Relaxed structures from a DFT study of F on O's site next to W on Hf's site in HfZrO4 (Pc)

They can include metastable forms and reference structures, such as a clean host or a free molecule. Learned potentials proposed many of the starting structures, and made any amorphous part.

A periodic cell (FHf23O95WZr24, charge +1, net moment 2 μB), relaxed in HSE06:
144
Lattice="-5.2703 -10.0914 5.0721 -5.2277 5.0457 -10.1443 5.2845 -5.0457 -10.1443" pbc="T T T"
Zr -0.1 -1.173 -17.747
O -1.37 -4.855 -16.477
O -1.355 0.191 -16.477
O -0.678 -2.176 -15.946
Hf -2.418 -6.22 -15.208
Hf 0.228 -3.838 -15.23
Hf -2.412 -1.166 -15.218
O -1.157 -4.839 -13.965
O -3.789 -0.176 -13.951
O -1.154 0.182 -13.952
O -3.781 -5.22 -13.935
O -4.503 -7.912 -13.401
O -1.865 -7.207 -13.38
O -4.51 -2.865 -13.413
O 0.739 -2.869 -13.409
O -1.895 -2.18 -13.42
Zr -0.087 -6.168 -12.768
Zr -2.735 -8.902 -12.672
Zr -5.383 -6.232 -12.668
Zr -2.749 -3.855 -12.658
Zr 2.512 -3.853 -12.667
Zr -0.123 -1.183 -12.676
Zr -2.751 1.183 -12.67
O -3.973 -10.262 -11.404
O -1.3 -9.849 -11.359
O 1.226 -5.253 -11.408
O -4.03 -5.221 -11.384
O -1.386 -4.968 -11.406
O 3.863 -4.871 -11.399
O -4.004 -0.191 -11.403
O -1.379 0.176 -11.403
O -3.276 -7.884 -10.862
O -5.935 -7.233 -10.857
O -3.316 -2.871 -10.854
O 1.933 -2.868 -10.863
O -5.944 -2.188 -10.875
O -0.712 -2.224 -10.89
O -3.328 2.191 -10.863
F -0.668 -7.299 -10.838
Hf -2.4 -11.247 -10.137
W 0.289 -9.043 -10.058
Hf -5.041 -8.913 -10.136
Hf -2.517 -6.176 -10.09
Hf 2.82 -6.237 -10.136
Hf -5.077 -3.86 -10.131
Hf 0.199 -3.876 -10.137
Hf -2.43 -1.174 -10.14
Hf -5.054 1.171 -10.141
O -3.792 -10.261 -8.872
O -1.161 -9.903 -8.858
O -3.821 -5.208 -8.858
O 1.44 -5.238 -8.876
O -6.439 -4.866 -8.863
O -1.185 -4.873 -8.882
O 4.073 -4.874 -8.878
O -3.808 -0.178 -8.875
O -6.442 0.18 -8.876
O -1.178 0.179 -8.877
O 0.709 -7.938 -8.423
O -1.902 -7.217 -8.355
O -1.909 -12.262 -8.333
O -4.522 -7.894 -8.347
O -7.164 -7.224 -8.329
O 3.344 -7.222 -8.33
O -4.541 -2.861 -8.328
O 0.72 -2.87 -8.347
O -7.166 -2.174 -8.331
O -1.906 -2.174 -8.336
O -4.538 2.181 -8.335
Zr -0.145 -11.294 -7.577
Zr -2.761 -8.902 -7.593
Zr 2.505 -8.906 -7.595
Zr -5.409 -6.232 -7.581
Zr -0.144 -6.232 -7.601
Zr -8.028 -3.865 -7.597
Zr 2.488 -3.867 -7.602
Zr -2.767 -3.838 -7.58
Zr -5.392 -1.176 -7.593
Zr -0.133 -1.179 -7.601
Zr -2.763 1.189 -7.601
O -4.027 -10.28 -6.327
O 1.236 -10.273 -6.329
O -1.401 -9.916 -6.321
O -9.287 -5.231 -6.325
O -4.028 -5.225 -6.317
O 1.231 -5.228 -6.335
O -6.658 -4.858 -6.315
O -1.393 -4.87 -6.339
O -4.018 -0.171 -6.331
O -1.39 0.188 -6.332
O -0.714 -12.29 -5.786
O -3.34 -7.896 -5.797
O 1.907 -7.884 -5.831
O -5.972 -7.239 -5.789
O -0.715 -7.247 -5.813
O -8.593 -2.852 -5.786
O 1.923 -2.856 -5.797
O -3.338 -2.85 -5.791
O -5.96 -2.176 -5.776
O -0.713 -2.192 -5.798
O -3.326 2.209 -5.793
Hf 0.186 -13.969 -5.059
Hf -2.447 -11.27 -5.06
Hf -5.068 -8.917 -5.064
Hf 0.186 -8.917 -5.061
Hf -7.703 -6.222 -5.058
Hf -2.446 -6.216 -5.063
Hf -5.075 -3.867 -5.059
Hf 0.189 -3.868 -5.067
Hf -2.43 -1.171 -5.072
O -3.82 -10.27 -3.8
O -1.189 -9.916 -3.799
O -9.077 -5.222 -3.799
O -3.822 -5.213 -3.785
O -6.451 -4.859 -3.786
O -1.194 -4.863 -3.811
O -3.826 -0.173 -3.811
O -1.197 0.182 -3.803
O -1.917 -12.273 -3.258
O -4.545 -7.907 -3.263
O -1.915 -7.224 -3.268
O 0.704 -2.869 -3.262
O -4.548 -2.845 -3.267
O -1.93 -2.171 -3.259
O -7.175 -7.21 -3.25
Zr -2.779 -8.908 -2.527
Zr -5.401 -6.224 -2.519
Zr -0.149 -6.217 -2.543
Zr -2.79 -3.851 -2.514
Zr -0.157 -1.184 -2.526
O -4.038 -10.278 -1.256
O -1.415 -9.908 -1.252
O -1.4 -4.863 -1.264
O -4.006 -5.251 -1.23
O -3.343 -7.91 -0.716
O -5.972 -7.229 -0.72
O -3.402 -2.883 -0.698
O -0.747 -2.205 -0.725
Hf -2.457 -11.269 0.009
Hf -5.081 -8.917 0.006
Hf -2.428 -6.239 -0.003
O -3.838 -10.274 1.271
O -3.857 -5.247 1.262
O -4.568 -7.922 1.818

A periodic cell (FHf23O95WZr24, net moment 3 μB), relaxed in HSE06:
144
Lattice="-5.2703 -10.0914 5.0721 -5.2277 5.0457 -10.1443 5.2845 -5.0457 -10.1443" pbc="T T T"
Zr -0.116 -1.175 -17.748
O -1.357 -4.869 -16.463
O -1.387 0.188 -16.472
O -3.279 -2.871 -15.869
O -0.688 -2.19 -15.949
Hf -2.421 -6.226 -15.197
Hf 0.227 -3.851 -15.233
Hf -2.41 -1.168 -15.196
O -1.155 -4.843 -13.955
O -3.784 -5.223 -13.919
O -3.79 -0.176 -13.938
O -1.148 0.176 -13.946
O -4.529 -7.908 -13.415
O -1.868 -7.212 -13.375
O -4.521 -2.876 -13.376
O 0.741 -2.865 -13.418
O -1.892 -2.172 -13.388
Zr -0.088 -6.186 -12.759
Zr -2.753 -8.926 -12.684
Zr -5.386 -6.226 -12.679
Zr -2.75 -3.859 -12.654
Zr 2.509 -3.848 -12.672
Zr -0.114 -1.182 -12.669
Zr -2.747 1.183 -12.662
O -1.505 -10.026 -11.507
O -4.064 -10.252 -11.4
O -4.03 -5.227 -11.383
O 1.229 -5.238 -11.41
O -1.384 -4.974 -11.401
O 3.876 -4.853 -11.406
O -4.002 -0.195 -11.397
O -1.373 0.174 -11.401
O -3.274 -7.895 -10.861
F -0.63 -7.315 -10.856
O -5.939 -7.231 -10.869
O 1.932 -2.865 -10.858
O -5.94 -2.178 -10.864
O -0.704 -2.223 -10.882
O -3.32 2.184 -10.869
O -3.308 -2.879 -10.842
Hf -2.415 -11.251 -10.148
Hf -5.056 -8.909 -10.137
Hf -2.509 -6.193 -10.094
Hf 2.842 -6.203 -10.141
Hf -5.077 -3.86 -10.138
Hf 0.196 -3.882 -10.135
Hf -2.426 -1.174 -10.139
Hf -5.056 1.175 -10.137
W 0.494 -8.941 -9.899
O -3.788 -10.262 -8.875
O -1.133 -9.921 -8.9
O 1.429 -5.251 -8.873
O -3.823 -5.218 -8.87
O -6.438 -4.874 -8.88
O -1.203 -4.859 -8.883
O 4.068 -4.854 -8.875
O -3.802 -0.178 -8.876
O -6.432 0.178 -8.873
O -1.171 0.168 -8.882
O -1.905 -12.267 -8.319
O -4.514 -7.9 -8.349
O -7.159 -7.235 -8.347
O -1.905 -7.208 -8.348
O 3.332 -7.215 -8.338
O -4.539 -2.87 -8.33
O 0.71 -2.881 -8.339
O -7.151 -2.19 -8.337
O -1.908 -2.172 -8.33
O -4.545 2.174 -8.328
O 0.677 -7.948 -8.109
Zr -0.144 -11.278 -7.591
Zr -2.737 -8.913 -7.619
Zr 2.514 -8.896 -7.551
Zr -5.404 -6.236 -7.598
Zr -0.163 -6.203 -7.563
Zr -8.027 -3.865 -7.606
Zr 2.482 -3.865 -7.598
Zr -2.77 -3.844 -7.592
Zr -5.394 -1.181 -7.597
Zr -0.134 -1.181 -7.602
Zr -2.758 1.19 -7.608
O -4.017 -10.278 -6.328
O 1.239 -10.289 -6.292
O -1.391 -9.904 -6.332
O -9.279 -5.23 -6.332
O -4.027 -5.232 -6.332
O 1.228 -5.227 -6.315
O -6.652 -4.865 -6.343
O -1.405 -4.857 -6.324
O -4.019 -0.182 -6.33
O -1.393 0.177 -6.336
O -0.714 -12.28 -5.778
O -3.327 -7.903 -5.798
O -5.967 -7.245 -5.815
O -8.583 -2.864 -5.779
O -3.334 -2.852 -5.8
O 1.917 -2.853 -5.795
O -5.964 -2.183 -5.782
O -0.707 -2.192 -5.793
O -3.335 2.201 -5.807
O -0.709 -7.213 -5.739
Hf 0.189 -13.96 -5.068
Hf -2.443 -11.263 -5.065
Hf -5.061 -8.907 -5.06
Hf 0.194 -8.91 -5.059
Hf -7.696 -6.222 -5.071
Hf -2.455 -6.221 -5.052
Hf -5.075 -3.874 -5.077
Hf 0.186 -3.865 -5.054
Hf -2.432 -1.177 -5.072
O -3.822 -10.273 -3.801
O -1.194 -9.908 -3.807
O -9.087 -5.239 -3.807
O -3.834 -5.212 -3.799
O -6.452 -4.859 -3.834
O -1.199 -4.86 -3.801
O -3.826 -0.177 -3.81
O -1.2 0.179 -3.806
O -1.936 -12.262 -3.251
O -4.55 -7.905 -3.26
O -7.169 -7.244 -3.3
O 0.707 -2.872 -3.255
O -4.547 -2.848 -3.284
O -1.92 -2.177 -3.262
O -1.93 -7.208 -3.238
Zr -2.792 -8.9 -2.525
Zr -5.425 -6.196 -2.497
Zr -0.152 -6.217 -2.535
Zr -2.799 -3.864 -2.524
Zr -0.153 -1.183 -2.528
O -4.039 -10.279 -1.259
O -1.414 -9.902 -1.261
O -1.394 -4.846 -1.258
O -4.008 -5.258 -1.244
O -3.333 -7.921 -0.697
O -5.972 -7.258 -0.716
O -3.328 -2.822 -0.744
O -0.709 -2.174 -0.709
Hf -2.456 -11.265 -0.002
Hf -5.082 -8.919 0.011
Hf -2.436 -6.225 -0.006
O -3.835 -10.287 1.27
O -3.807 -5.305 1.346
O -4.573 -7.938 1.831

A periodic cell (FHf23O95WZr24, charge -1, net moment 2 μB), relaxed in HSE06:
144
Lattice="-5.2703 -10.0914 5.0721 -5.2277 5.0457 -10.1443 5.2845 -5.0457 -10.1443" pbc="T T T"
Zr -0.125 -1.141 -17.705
O -1.508 0.04 -16.607
O -1.359 -4.867 -16.482
O -0.665 -2.213 -15.927
Hf -2.403 -6.225 -15.225
Hf 0.222 -3.872 -15.195
Hf -2.39 -1.152 -15.221
O -3.796 -5.231 -13.954
O -1.177 -4.875 -13.952
O -1.099 0.18 -13.983
O -3.765 -0.173 -13.948
O -4.523 -7.894 -13.477
O -1.877 -7.233 -13.434
O -4.519 -2.871 -13.417
O -1.897 -2.182 -13.394
O 0.697 -2.952 -13.344
Zr -2.772 -8.911 -12.701
Zr -5.331 -6.207 -12.743
Zr -0.128 -6.229 -12.671
Zr -2.753 -3.857 -12.667
Zr 2.494 -3.863 -12.678
Zr -0.148 -1.194 -12.664
Zr -2.703 1.175 -12.703
O -3.965 -10.279 -11.388
O -1.356 -9.87 -11.423
O -4.037 -5.207 -11.414
O 1.245 -5.242 -11.398
O -1.391 -4.871 -11.401
O 3.872 -4.877 -11.424
O -3.999 -0.186 -11.401
O -1.376 0.186 -11.404
O -3.345 -7.789 -11.034
O -3.324 -2.855 -10.854
O -5.955 -2.218 -10.879
O -3.309 2.182 -10.868
F -5.86 -7.283 -10.798
O -0.684 -7.228 -10.841
O 1.95 -2.867 -10.841
O -0.708 -2.196 -10.831
Hf -2.408 -11.238 -10.149
Hf 0.203 -8.925 -10.141
Hf -2.416 -6.236 -10.12
Hf 2.831 -6.224 -10.144
Hf -5.061 -3.879 -10.136
Hf 0.204 -3.871 -10.141
Hf -2.427 -1.166 -10.131
Hf -5.042 1.186 -10.135
W -4.569 -8.931 -9.824
O -1.161 -9.942 -8.896
O -3.837 -5.261 -8.872
O 1.439 -5.243 -8.878
O 4.074 -4.86 -8.918
O -6.465 -4.848 -8.886
O -1.189 -4.833 -8.872
O -3.807 -0.177 -8.869
O -6.422 0.167 -8.884
O -1.177 0.19 -8.88
O -3.831 -10.519 -8.769
O 3.363 -7.247 -8.377
O -1.882 -12.307 -8.346
O 0.71 -7.923 -8.326
O -7.186 -7.185 -8.328
O -1.912 -7.174 -8.309
O -4.542 -2.881 -8.337
O 0.711 -2.862 -8.339
O -7.16 -2.169 -8.331
O -1.928 -2.161 -8.308
O -4.539 2.187 -8.33
O -4.66 -7.967 -8.005
Zr -0.146 -11.27 -7.598
Zr -2.816 -8.904 -7.633
Zr 2.5 -8.899 -7.607
Zr -5.431 -6.192 -7.553
Zr -0.148 -6.222 -7.599
Zr -2.772 -3.871 -7.601
Zr 2.489 -3.878 -7.615
Zr -8.029 -3.846 -7.606
Zr -5.386 -1.178 -7.604
Zr -0.142 -1.175 -7.612
Zr -2.78 1.201 -7.589
O -4.018 -10.294 -6.282
O 1.249 -10.281 -6.333
O -1.367 -9.923 -6.339
O -9.282 -5.238 -6.343
O -4.03 -5.219 -6.314
O 1.174 -5.2 -6.325
O -6.666 -4.851 -6.327
O -1.418 -4.853 -6.323
O -4.022 -0.186 -6.328
O -1.398 0.192 -6.335
O -0.714 -12.287 -5.796
O 1.926 -7.891 -5.81
O -0.698 -7.222 -5.779
O -8.587 -2.858 -5.811
O -3.335 -2.853 -5.792
O 1.976 -2.852 -5.786
O -5.957 -2.191 -5.8
O -0.689 -2.183 -5.795
O -3.322 2.175 -5.761
O -3.313 -7.907 -5.698
O -5.972 -7.196 -5.709
Hf 0.175 -13.972 -5.097
Hf -2.441 -11.253 -5.069
Hf -5.048 -8.899 -5.068
Hf 0.191 -8.907 -5.1
Hf -7.715 -6.224 -5.057
Hf -2.436 -6.227 -5.054
Hf -5.068 -3.862 -5.054
Hf 0.185 -3.865 -5.065
Hf -2.438 -1.173 -5.078
O -3.808 -10.27 -3.774
O -1.175 -9.9 -3.81
O -9.1 -5.221 -3.807
O -3.815 -5.223 -3.794
O -6.454 -4.864 -3.815
O -1.17 -4.871 -3.797
O -3.818 -0.215 -3.803
O -1.193 0.163 -3.814
O 0.728 -2.863 -3.275
O -1.915 -2.198 -3.28
O -1.891 -12.256 -3.22
O -4.554 -7.927 -3.218
O -7.197 -7.199 -3.229
O -1.921 -7.215 -3.231
O -4.549 -2.878 -3.248
Zr -2.776 -8.91 -2.511
Zr -5.411 -6.218 -2.54
Zr -0.135 -6.232 -2.527
Zr -2.772 -3.869 -2.52
Zr -0.16 -1.197 -2.536
O -1.416 -10.012 -1.259
O -4.025 -5.249 -1.255
O -1.398 -4.871 -1.256
O -4.058 -10.272 -1.242
O -3.331 -7.928 -0.692
O -5.969 -7.218 -0.728
O -3.345 -2.868 -0.725
O -0.722 -2.202 -0.747
Hf -2.527 -11.243 0.045
Hf -5.108 -8.901 0.004
Hf -2.451 -6.22 0.004
O -3.854 -10.267 1.265
O -3.822 -5.223 1.267
O -4.562 -7.919 1.809

A periodic cell (FHf23O95WZr24, charge +1, net moment 2 μB), relaxed in DD-r2SCAN (20.5% exact exchange):
144
Lattice="-5.2573 -10.0683 5.0593 -5.2122 5.0342 -10.1186 5.2723 -5.0342 -10.1186" pbc="T T T"
Zr -0.096 -1.171 -17.702
O -1.354 -4.842 -16.434
O -1.34 0.193 -16.435
O -0.67 -2.169 -15.892
Hf -2.409 -6.205 -15.17
Hf 0.229 -3.835 -15.191
Hf -2.403 -1.163 -15.179
O -3.776 -5.217 -13.904
O -1.159 -4.824 -13.931
O -3.784 -0.185 -13.919
O -1.155 0.188 -13.92
O -4.497 -7.907 -13.357
O -4.503 -2.871 -13.369
O 0.731 -2.876 -13.365
O -1.895 -2.166 -13.376
O -1.867 -7.182 -13.336
Zr -0.085 -6.158 -12.734
Zr -2.725 -8.886 -12.641
Zr -5.365 -6.218 -12.638
Zr -2.737 -3.85 -12.627
Zr 2.508 -3.849 -12.636
Zr -0.118 -1.18 -12.645
Zr -2.74 1.177 -12.639
O -3.954 -10.245 -11.375
O -4.008 -5.214 -11.356
O 1.233 -5.246 -11.379
O -1.371 -4.952 -11.375
O 3.864 -4.857 -11.37
O -3.983 -0.196 -11.374
O -1.365 0.178 -11.374
O -1.29 -9.825 -11.332
O -0.704 -2.216 -10.851
O -3.261 -7.873 -10.822
F -0.664 -7.275 -10.803
O -5.913 -7.214 -10.817
O -3.301 -2.871 -10.813
O 1.933 -2.867 -10.823
O -5.921 -2.181 -10.834
O -3.313 2.18 -10.822
Hf -2.394 -11.222 -10.112
Hf -5.027 -8.897 -10.112
Hf -2.505 -6.164 -10.068
Hf 2.814 -6.222 -10.112
Hf -5.06 -3.856 -10.106
Hf 0.2 -3.872 -10.112
Hf -2.421 -1.171 -10.115
Hf -5.039 1.164 -10.116
W 0.287 -9.024 -10.035
O -3.788 -10.248 -8.853
O 1.431 -5.234 -8.857
O -1.187 -4.857 -8.861
O 4.056 -4.856 -8.859
O -3.804 -0.188 -8.856
O -6.43 0.186 -8.856
O -1.18 0.185 -8.858
O -1.163 -9.879 -8.839
O -3.815 -5.207 -8.84
O -6.427 -4.849 -8.844
O 0.705 -7.929 -8.39
O -1.91 -12.226 -8.301
O -4.515 -7.89 -8.316
O -7.151 -7.198 -8.298
O -1.898 -7.196 -8.328
O 3.33 -7.197 -8.299
O -4.535 -2.868 -8.296
O 0.712 -2.876 -8.316
O -7.153 -2.159 -8.299
O -1.906 -2.16 -8.304
O -4.532 2.162 -8.303
Zr -0.142 -11.269 -7.558
Zr -2.75 -8.885 -7.575
Zr 2.501 -8.889 -7.576
Zr -5.391 -6.218 -7.563
Zr -0.139 -6.218 -7.581
Zr -8.003 -3.86 -7.579
Zr 2.485 -3.861 -7.584
Zr -2.756 -3.834 -7.562
Zr -5.374 -1.174 -7.575
Zr -0.129 -1.177 -7.583
Zr -2.752 1.182 -7.584
O -4.006 -10.262 -6.311
O 1.242 -10.254 -6.313
O -1.387 -9.891 -6.305
O -9.252 -5.224 -6.309
O -4.007 -5.219 -6.302
O 1.238 -5.221 -6.318
O -1.379 -4.856 -6.321
O -6.63 -4.844 -6.3
O -3.998 -0.177 -6.315
O -1.376 0.19 -6.316
O -0.707 -12.26 -5.758
O -3.326 -7.884 -5.771
O 1.906 -7.871 -5.803
O -5.951 -7.22 -5.762
O -0.708 -7.228 -5.785
O -8.565 -2.852 -5.759
O 1.923 -2.855 -5.77
O -3.324 -2.849 -5.764
O -0.705 -2.185 -5.771
O -3.313 2.197 -5.766
O -5.939 -2.168 -5.748
Hf -5.054 -8.901 -5.053
Hf -2.438 -6.202 -5.05
Hf 0.189 -3.863 -5.055
Hf -2.423 -1.168 -5.06
Hf 0.186 -13.941 -5.047
Hf -2.44 -11.243 -5.048
Hf 0.187 -8.901 -5.048
Hf -7.681 -6.207 -5.047
Hf -5.06 -3.862 -5.047
O -3.817 -10.255 -3.794
O -1.193 -9.887 -3.793
O -9.06 -5.22 -3.793
O -3.818 -5.211 -3.779
O -6.44 -4.843 -3.781
O -1.198 -4.846 -3.803
O -3.821 -0.182 -3.806
O -1.2 0.187 -3.797
O -1.92 -12.235 -3.239
O -4.54 -7.902 -3.245
O -7.163 -7.184 -3.231
O -1.917 -7.198 -3.249
O -4.544 -2.853 -3.249
O 0.695 -2.875 -3.244
O -1.932 -2.157 -3.242
Zr -2.769 -8.891 -2.522
Zr -5.385 -6.21 -2.514
Zr -0.146 -6.204 -2.537
Zr -2.78 -3.846 -2.51
Zr -0.154 -1.182 -2.521
O -4.018 -10.259 -1.253
O -1.389 -4.85 -1.26
O -1.402 -9.883 -1.249
O -3.989 -5.241 -1.229
O -3.33 -7.897 -0.702
O -5.952 -7.209 -0.706
O -3.391 -2.878 -0.687
O -0.741 -2.198 -0.711
Hf -2.45 -11.242 0.008
Hf -5.068 -8.901 0.005
Hf -2.422 -6.224 -0.002
O -3.834 -10.26 1.264
O -3.853 -5.244 1.255
O -4.564 -7.917 1.823

A periodic cell (FHf23O95WZr24, net moment 3 μB), relaxed in DD-r2SCAN (20.5% exact exchange):
144
Lattice="-5.2573 -10.0683 5.0593 -5.2122 5.0342 -10.1186 5.2723 -5.0342 -10.1186" pbc="T T T"
Zr -0.11 -1.172 -17.703
O -1.342 -4.854 -16.421
O -1.371 0.191 -16.43
O -0.679 -2.181 -15.895
O -3.263 -2.87 -15.816
Hf -2.411 -6.21 -15.158
Hf 0.23 -3.845 -15.194
Hf -2.401 -1.163 -15.159
O -3.779 -5.219 -13.888
O -1.157 -4.826 -13.921
O -3.784 -0.183 -13.906
O -1.15 0.184 -13.914
O -4.521 -7.901 -13.369
O 0.734 -2.87 -13.373
O -1.869 -7.184 -13.33
O -4.514 -2.88 -13.333
O -1.892 -2.155 -13.344
Zr -2.741 -8.907 -12.651
Zr -0.084 -6.172 -12.725
Zr -5.367 -6.211 -12.647
Zr -2.738 -3.852 -12.624
Zr 2.507 -3.842 -12.64
Zr -0.109 -1.177 -12.638
Zr -2.736 1.178 -12.631
O -1.486 -9.994 -11.47
O -4.04 -10.234 -11.37
O -4.007 -5.219 -11.356
O 1.236 -5.228 -11.381
O -1.369 -4.954 -11.371
O 3.876 -4.839 -11.376
O -3.98 -0.198 -11.368
O -1.358 0.178 -11.372
O -3.26 -7.882 -10.82
F -0.632 -7.284 -10.82
O -5.917 -7.211 -10.828
O -3.293 -2.876 -10.801
O 1.934 -2.862 -10.816
O -5.917 -2.169 -10.823
O -0.695 -2.213 -10.841
O -3.305 2.175 -10.828
Hf -2.406 -11.222 -10.122
Hf -5.04 -8.892 -10.112
Hf -2.497 -6.177 -10.073
Hf 2.836 -6.187 -10.116
Hf -5.06 -3.854 -10.113
Hf 0.197 -3.875 -10.11
Hf -2.417 -1.17 -10.114
Hf -5.04 1.17 -10.111
W 0.48 -8.917 -9.877
O -3.785 -10.248 -8.855
O -1.14 -9.895 -8.875
O -3.817 -5.214 -8.851
O 1.42 -5.247 -8.854
O -6.426 -4.855 -8.86
O -1.203 -4.842 -8.863
O 4.052 -4.836 -8.855
O -3.797 -0.186 -8.856
O -6.42 0.185 -8.852
O -1.173 0.175 -8.862
O -1.906 -12.229 -8.287
O -4.507 -7.894 -8.317
O -7.146 -7.207 -8.315
O -1.902 -7.184 -8.321
O 3.317 -7.19 -8.308
O -4.532 -2.875 -8.298
O 0.703 -2.886 -8.307
O -7.138 -2.174 -8.304
O -1.908 -2.157 -8.299
O -4.538 2.158 -8.296
O 0.67 -7.941 -8.076
Zr -0.14 -11.253 -7.571
Zr -2.727 -8.895 -7.6
Zr -5.386 -6.221 -7.58
Zr -8.002 -3.858 -7.587
Zr 2.479 -3.858 -7.58
Zr -2.76 -3.838 -7.574
Zr -5.376 -1.177 -7.578
Zr -0.13 -1.177 -7.584
Zr -2.747 1.185 -7.589
Zr 2.511 -8.879 -7.533
Zr -0.157 -6.188 -7.545
O -3.996 -10.257 -6.312
O 1.247 -10.27 -6.277
O -1.377 -9.878 -6.314
O -9.244 -5.222 -6.315
O -4.005 -5.224 -6.316
O 1.236 -5.219 -6.299
O -6.624 -4.85 -6.326
O -1.39 -4.842 -6.308
O -3.998 -0.186 -6.314
O -1.379 0.18 -6.32
O -3.313 -7.889 -5.77
O -5.946 -7.224 -5.787
O -8.555 -2.862 -5.751
O -3.32 -2.85 -5.773
O 1.918 -2.851 -5.767
O -5.942 -2.173 -5.753
O -0.7 -2.183 -5.765
O -3.321 2.192 -5.78
O -0.706 -12.249 -5.749
O -0.701 -7.192 -5.711
Hf 0.191 -13.931 -5.055
Hf -2.435 -11.235 -5.052
Hf -7.674 -6.206 -5.058
Hf -5.06 -3.868 -5.065
Hf -2.424 -1.173 -5.06
Hf -5.046 -8.889 -5.048
Hf 0.195 -8.892 -5.048
Hf -2.447 -6.204 -5.039
Hf 0.186 -3.858 -5.042
O -3.818 -10.256 -3.794
O -1.197 -9.877 -3.799
O -9.069 -5.235 -3.8
O -3.83 -5.207 -3.793
O -6.442 -4.841 -3.826
O -1.202 -4.841 -3.794
O -3.82 -0.183 -3.805
O -1.202 0.186 -3.799
O -7.156 -7.216 -3.281
O -4.543 -2.853 -3.266
O -1.937 -12.223 -3.232
O -4.544 -7.898 -3.242
O -1.932 -7.181 -3.219
O 0.699 -2.877 -3.237
O -1.922 -2.161 -3.245
Zr -2.781 -8.882 -2.519
Zr -5.407 -6.181 -2.492
Zr -0.149 -6.202 -2.529
Zr -2.79 -3.856 -2.518
Zr -0.15 -1.18 -2.522
O -4.019 -10.259 -1.255
O -1.4 -9.876 -1.257
O -1.382 -4.831 -1.254
O -3.988 -5.249 -1.242
O -3.32 -7.908 -0.682
O -5.952 -7.237 -0.701
O -3.319 -2.813 -0.737
O -0.703 -2.166 -0.694
Hf -2.449 -11.237 -0.002
Hf -5.068 -8.901 0.01
Hf -2.431 -6.21 -0.005
O -3.831 -10.271 1.263
O -3.803 -5.295 1.336
O -4.568 -7.93 1.836
